Relaxed surfaces of Fe2O3 (Cmcm)

Miller indices refer to the conventional cell with roughly a = 3.1 Å, b = 12.6 Å, c = 21.5 Å. A slab's termination, or an adsorbate's site, needn't be the most stable one. Unless it was free, the lattice is the bulk crystal's, which may come from another functional.

A (010) slab (24 Fe and 36 O atoms), relaxed in r2SCAN:
60
Lattice="3.0711 0 0 0 21.3151 0 0 0 27.5061" pbc="T T F"
O 0 1.055 7.11
O 0 9.606 7.111
Fe 1.536 1.459 7.965
Fe 1.536 9.201 7.965
O 1.536 3.15 8.765
O 1.536 7.51 8.765
O 1.536 0.297 9.53
O 1.536 10.364 9.531
Fe 0 3.644 9.778
Fe 0 7.016 9.778
Fe 0 11.636 9.83
Fe 0 20.339 9.829
O 1.536 12.878 9.883
O 1.536 19.097 9.881
O 0 5.33 10.294
O 1.536 15.988 10.454
Fe 1.536 14.327 11.036
Fe 1.536 17.649 11.035
O 0 2.296 11.081
O 0 8.363 11.081
Fe 1.536 1.186 11.499
Fe 1.536 9.473 11.499
O 0 10.957 11.734
O 0 21.017 11.733
O 0 13.904 12.105
O 0 18.071 12.104
Fe 0 12.319 13.047
Fe 0 19.656 13.046
O 1.536 1.509 13.397
O 1.536 9.148 13.396
O 1.536 12.167 14.11
O 1.536 19.806 14.109
Fe 0 1.659 14.46
Fe 0 8.996 14.46
O 0 3.244 15.402
O 0 7.411 15.401
O 0 0.298 15.773
O 0 10.358 15.772
Fe 1.536 11.842 16.007
Fe 1.536 20.129 16.007
O 0 12.952 16.425
O 0 19.019 16.425
Fe 1.536 3.666 16.471
Fe 1.536 6.988 16.47
O 1.536 5.327 17.053
O 0 15.985 17.212
O 1.536 2.218 17.625
O 1.536 8.437 17.624
Fe 0 0.976 17.677
Fe 0 9.679 17.676
Fe 0 14.299 17.729
Fe 0 17.672 17.728
O 1.536 10.951 17.975
O 1.536 21.018 17.976
O 1.536 13.806 18.741
O 1.536 18.165 18.741
Fe 1.536 12.114 19.541
Fe 1.536 19.856 19.542
O 0 11.709 20.395
O 0 20.261 20.396
